Relaxed surfaces of CsTe2Rh10Al8 (P4/mmm)

Miller indices refer to the conventional cell with roughly a = 4.2 Å, c = 20.0 Å. A slab's termination, or an adsorbate's site, needn't be the most stable one. Unless it was free, the lattice is the bulk crystal's, which may come from another functional.

A (001) slab with Al8Rh10Te2 beyond the crystal's formula (Al16CsRh20Te4), relaxed in PBEsol:
41
Lattice="4.1685 0 0 0 4.1685 0 0 0 51.481" pbc="T T F"
Te 2.084 2.084 8.2
Rh 2.084 0 9.856
Rh 0 2.084 9.856
Al 0 0 11.246
Al 2.084 2.084 11.338
Rh 2.084 0 12.852
Rh 0 2.084 12.852
Al 0 0 14.319
Al 2.084 2.084 14.329
Rh 2.084 0 15.831
Rh 0 2.084 15.831
Al 0 0 17.337
Al 2.084 2.084 17.33
Rh 2.084 0 18.809
Rh 0 2.084 18.809
Al 2.084 2.084 20.311
Al 0 0 20.397
Rh 2.084 0 21.788
Rh 0 2.084 21.788
Te 2.084 2.084 23.445
Cs 0 0 25.741
Te 2.084 2.084 28.036
Rh 2.084 0 29.693
Rh 0 2.084 29.693
Al 0 0 31.084
Al 2.084 2.084 31.17
Rh 2.084 0 32.672
Rh 0 2.084 32.672
Al 0 0 34.144
Al 2.084 2.084 34.151
Rh 2.084 0 35.65
Rh 0 2.084 35.65
Al 0 0 37.162
Al 2.084 2.084 37.152
Rh 2.084 0 38.629
Rh 0 2.084 38.629
Al 2.084 2.084 40.143
Al 0 0 40.235
Rh 2.084 0 41.625
Rh 0 2.084 41.625
Te 2.084 2.084 43.281
